Relaxed structures: P4/nmm ZrS(001) on P21/c NdS2(100)

5 cells of ZrS(001) on 2 of NdS2(100), with [2-10] along [001]; the film is strained by +0.5% and +0.1% in the plane and −0.2% along its normal. The learned potential PET-MAD placed the film on the substrate, for up to three pairs of terminations. DFT then relaxed up to 6 Å on each side of the interface, with the rest of the substrate held and the rest of the film rigid, and the same atoms of each slab alone.

The interface (24 Nd, 78 S and 30 Zr atoms), relaxed in r2SCAN+rVV10:
132
Lattice="0 8.0378 0 -8.0703 0 0 0 0 53.76" pbc="T T F"
S -6.995 1.015 7.085
S -2.96 1.015 7.085
S -7.126 5.035 7.088
S -3.091 5.035 7.088
Nd -4.87 2.971 7.92
Nd -0.835 2.971 7.92
Nd -5.216 6.991 7.919
Nd -1.181 6.991 7.919
S -4.66 0.851 10.203
S -0.625 0.851 10.203
S -6.675 3.16 10.16
S -2.639 3.16 10.16
S -5.429 4.869 10.203
S -1.394 4.869 10.203
S -7.451 7.18 10.161
S -3.416 7.18 10.161
Nd -6.903 1.036 12.471
Nd -2.868 1.036 12.471
Nd -7.22 5.054 12.471
Nd -3.185 5.054 12.471
S -4.999 3.005 13.211
S -0.964 3.005 13.211
S -5.089 7.024 13.211
S -1.054 7.024 13.211
S -7.016 1.003 15.366
S -2.981 1.003 15.366
S -7.106 5.022 15.366
S -3.071 5.022 15.366
Nd -4.885 2.973 16.106
Nd -0.85 2.973 16.106
Nd -5.203 6.992 16.106
Nd -1.167 6.992 16.106
S -6.679 3.153 18.317
S -2.644 3.153 18.317
S -7.444 7.172 18.317
S -3.409 7.172 18.317
S -4.662 0.858 18.358
S -0.626 0.858 18.358
S -5.426 4.877 18.358
S -1.391 4.877 18.358
Nd -6.903 1.038 20.569
Nd -2.868 1.038 20.569
Nd -7.22 5.057 20.569
Nd -3.185 5.057 20.569
S -4.999 3.008 21.31
S -0.964 3.008 21.31
S -5.089 7.027 21.31
S -1.054 7.027 21.31
S -7.016 1.006 23.464
S -2.981 1.006 23.464
S -7.106 5.025 23.464
S -3.071 5.025 23.464
Nd -4.885 2.976 24.205
Nd -0.85 2.976 24.205
Nd -5.203 6.995 24.205
Nd -1.167 6.995 24.205
S -6.691 3.177 26.412
S -3.391 7.203 26.437
S -4.607 0.914 26.488
S -0.626 0.864 26.509
S -2.627 3.141 26.48
S -5.465 4.922 26.45
S -1.378 4.88 26.503
S -7.447 7.162 26.46
Nd -6.74 1.122 28.54
Nd -3.341 5.151 28.528
Nd -2.744 1.05 28.676
Nd -7.284 5.048 28.696
S -4.892 3.135 29.497
S -5.307 7.044 29.479
S -0.644 2.749 29.605
S -1.307 6.721 29.562
S -7.15 4.939 31.762
S -5.593 1.604 32.093
S -2.427 3.33 32.096
S -3.854 6.494 32.137
S -0.69 0.191 32.155
Zr -8.021 2.633 32.443
Zr -4.862 4.06 32.483
Zr -1.403 5.76 32.459
Zr -6.322 7.221 32.513
Zr -3.152 0.901 32.742
Zr -7.174 4.917 34.51
Zr -0.768 0.115 34.732
Zr -5.527 1.678 34.702
Zr -2.356 3.277 34.697
Zr -3.925 6.57 34.728
S -7.959 2.524 35.179
S -4.771 4.138 35.183
S -1.51 5.691 35.17
S -6.4 7.313 35.19
S -3.146 0.908 35.308
S -0.718 0.093 37.498
S -5.56 1.701 37.498
S -2.332 3.309 37.498
S -7.174 4.916 37.498
S -3.946 6.524 37.498
Zr -3.138 0.897 38.112
Zr -7.98 2.505 38.112
Zr -4.752 4.112 38.112
Zr -1.523 5.72 38.112
Zr -6.366 7.328 38.112
Zr -0.716 0.095 40.185
Zr -5.558 1.702 40.185
Zr -2.33 3.31 40.185
Zr -7.172 4.917 40.185
Zr -3.944 6.525 40.185
S -3.138 0.897 40.797
S -7.98 2.505 40.797
S -4.752 4.112 40.797
S -1.524 5.72 40.797
S -6.366 7.327 40.797
S -0.72 0.082 43.11
S -5.562 1.69 43.11
S -2.334 3.297 43.11
S -7.176 4.905 43.11
S -3.948 6.512 43.11
Zr -3.14 0.885 43.809
Zr -7.982 2.493 43.809
Zr -4.754 4.1 43.809
Zr -1.526 5.708 43.809
Zr -6.368 7.316 43.809
Zr -0.722 0.084 45.757
Zr -5.564 1.692 45.757
Zr -2.336 3.299 45.757
Zr -7.178 4.907 45.757
Zr -3.95 6.514 45.757
S -3.145 0.886 46.473
S -7.987 2.493 46.473
S -4.759 4.101 46.473
S -1.531 5.708 46.473
S -6.373 7.316 46.473

The strained slab of P4/nmm ZrS(001) alone (30 S and 30 Zr atoms), relaxed in r2SCAN+rVV10:
60
Lattice="0 8.0378 0 -8.0703 0 0 0 0 28" pbc="T T F"
S -0.721 0.111 6.835
S -5.563 1.719 6.835
S -2.335 3.326 6.835
S -7.177 4.934 6.835
S -3.949 6.542 6.835
Zr -3.142 0.916 7.504
Zr -7.984 2.523 7.504
Zr -4.755 4.131 7.504
Zr -1.528 5.739 7.504
Zr -6.37 7.346 7.504
Zr -0.724 0.103 9.565
Zr -5.567 1.711 9.565
Zr -2.338 3.319 9.565
Zr -7.181 4.926 9.565
Zr -3.952 6.534 9.565
S -3.145 0.908 10.104
S -7.987 2.515 10.105
S -4.759 4.123 10.104
S -1.531 5.73 10.104
S -6.373 7.338 10.104
S -0.723 0.108 12.354
S -5.565 1.715 12.354
S -2.337 3.323 12.354
S -7.179 4.931 12.354
S -3.951 6.538 12.354
Zr -3.142 0.912 12.968
Zr -7.985 2.519 12.968
Zr -4.756 4.127 12.968
Zr -1.528 5.734 12.968
Zr -6.37 7.342 12.968
Zr -0.721 0.109 15.041
Zr -5.563 1.716 15.041
Zr -2.335 3.324 15.041
Zr -7.177 4.931 15.041
Zr -3.949 6.539 15.041
S -3.143 0.911 15.653
S -7.985 2.519 15.653
S -4.757 4.127 15.653
S -1.529 5.734 15.653
S -6.371 7.342 15.653
S -0.725 0.096 17.966
S -5.567 1.704 17.966
S -2.338 3.312 17.966
S -7.181 4.919 17.966
S -3.953 6.527 17.966
Zr -3.145 0.899 18.665
Zr -7.987 2.507 18.665
Zr -4.759 4.115 18.665
Zr -1.531 5.722 18.665
Zr -6.373 7.33 18.665
Zr -0.727 0.098 20.613
Zr -5.569 1.706 20.613
Zr -2.341 3.313 20.613
Zr -7.183 4.921 20.613
Zr -3.955 6.528 20.613
S -3.15 0.9 21.329
S -7.992 2.508 21.329
S -4.764 4.115 21.329
S -1.536 5.723 21.329
S -6.378 7.33 21.329
